Relaxed structures from a DFT study of a free-standing (011) film of 8 cation layers cut from polar orthorhombic (Pca21) HfO2; polar axis c, bare, faces named by its polarization as cut

They can include metastable forms, forms that only their symmetry keeps from distorting, and reference structures, such as a clean host or a free molecule. Many lattices were held, and may come from another functional. Learned potentials proposed many of the starting structures, and made any amorphous part.

A film (16 Hf and 32 O atoms), relaxed in r2SCAN+rVV10:
48
Lattice="5.2247 0 0 0 7.1084 0 0 0 27.7" pbc="T T F"
O 4.257 5.07 6.991
O 1.379 1.224 7.308
O 4.121 1.632 7.598
Hf 0.017 6.808 7.727
Hf 5.086 3.49 7.779
O 1.31 5.105 7.784
Hf 2.561 1.438 8.904
O 3.725 6.685 9.143
O 1.238 3.02 9.421
O 3.815 3.572 9.378
O 1.115 7.063 9.501
Hf 2.223 5.058 9.564
O 0.531 5.022 10.789
O 3.49 1.485 11.03
Hf 4.807 6.806 11.114
Hf 5.09 3.104 11.166
O 3.104 5.563 11.298
O 0.743 1.369 11.717
O 3.978 3.434 12.819
O 1.37 3.564 12.785
Hf 2.472 1.792 12.903
O 4.544 6.383 13.107
Hf 2.66 5.173 13.248
O 1.941 7.002 13.459
O 3.924 1.583 14.489
Hf 5.152 3.412 14.713
Hf 0.243 0.057 14.78
O 1.349 1.901 14.762
O 3.516 4.608 14.986
O 1.017 5.132 14.98
O 4.115 6.871 16.318
Hf 2.884 1.695 16.407
O 1.489 0.059 16.534
O 4.65 2.822 16.624
Hf 2.52 5.338 16.618
O 1.95 3.365 17.051
O 3.924 5.051 18.065
O 3.392 1.081 18.326
Hf 5.115 6.942 18.315
O 1.362 5.418 18.406
Hf 0.21 3.549 18.59
O 0.811 1.57 18.838
Hf 2.859 5.245 19.933
Hf 2.493 1.737 19.976
O 3.98 3.266 19.984
O 4.624 6.245 20.065
O 1.533 3.597 20.216
O 2.228 7.025 20.709

A film (16 Hf and 32 O atoms), relaxed in r2SCAN+rVV10:
48
Lattice="5.2247 0 0 0 7.1084 0 0 0 27" pbc="T T F"
O 2.534 1.553 7.004
O 2.534 5.108 7.004
O 0.104 1.553 7.067
O 0.104 5.107 7.067
Hf 1.39 3.33 7.405
Hf 1.39 6.884 7.405
Hf 3.94 1.553 8.53
Hf 3.94 5.107 8.53
O 2.818 3.33 8.811
O 2.818 6.885 8.811
O 0.1 3.33 8.953
O 0.1 6.884 8.953
O 4.256 1.553 10.671
O 4.256 5.107 10.671
O 1.54 1.553 10.804
O 1.54 5.107 10.804
Hf 0.502 3.33 11.033
Hf 0.502 6.884 11.033
Hf 3.008 1.553 12.291
Hf 3.008 5.107 12.291
O 1.964 3.33 12.525
O 1.964 6.884 12.525
O 4.471 3.329 12.628
O 4.471 6.884 12.628
O 3.454 1.553 14.371
O 3.454 5.107 14.371
O 0.736 1.552 14.475
O 0.736 5.107 14.475
Hf 4.917 3.33 14.708
Hf 4.917 6.884 14.708
Hf 2.199 1.552 15.967
Hf 2.199 5.107 15.967
O 1.16 3.33 16.196
O 1.16 6.884 16.196
O 3.67 3.329 16.329
O 3.67 6.883 16.329
O 2.601 1.552 18.047
O 2.601 5.106 18.047
O 5.108 1.552 18.19
O 5.108 5.106 18.19
Hf 3.986 3.329 18.47
Hf 3.986 6.883 18.47
Hf 1.312 1.552 19.595
Hf 1.312 5.106 19.595
O 2.598 3.329 19.933
O 2.598 6.883 19.933
O 0.168 3.329 19.996
O 0.168 6.883 19.996

A film (16 Hf and 32 O atoms), relaxed in r2SCAN+rVV10:
48
Lattice="5.2247 0 0 0 7.1084 0 0 0 27.7" pbc="T T F"
O 4.244 5.083 6.99
O 1.411 1.175 7.295
O 4.142 1.638 7.607
Hf 0.019 6.811 7.727
Hf 5.071 3.511 7.785
O 1.301 5.101 7.787
Hf 2.561 1.432 8.899
O 3.721 6.686 9.145
O 1.232 3.012 9.414
O 3.807 3.581 9.383
O 1.109 7.064 9.507
Hf 2.219 5.062 9.569
O 0.526 5.019 10.787
O 3.492 1.486 11.031
Hf 4.804 6.806 11.116
Hf 5.091 3.1 11.167
O 3.098 5.567 11.302
O 0.744 1.366 11.722
O 3.978 3.434 12.819
O 1.37 3.564 12.784
Hf 2.473 1.792 12.905
O 4.546 6.381 13.108
Hf 2.66 5.173 13.25
O 1.944 7.002 13.463
O 3.925 1.584 14.49
Hf 5.153 3.412 14.713
Hf 0.244 0.058 14.781
O 1.351 1.902 14.763
O 3.517 4.608 14.988
O 1.019 5.131 14.981
O 4.115 6.871 16.319
Hf 2.884 1.695 16.408
O 1.489 0.06 16.535
O 4.65 2.823 16.625
Hf 2.52 5.339 16.619
O 1.95 3.365 17.052
O 3.925 5.052 18.066
O 3.393 1.082 18.327
Hf 5.115 6.943 18.316
O 1.362 5.419 18.407
Hf 0.211 3.549 18.592
O 0.812 1.57 18.839
Hf 2.86 5.246 19.934
Hf 2.493 1.737 19.977
O 3.98 3.267 19.985
O 4.624 6.246 20.066
O 1.533 3.598 20.217
O 2.229 7.026 20.71
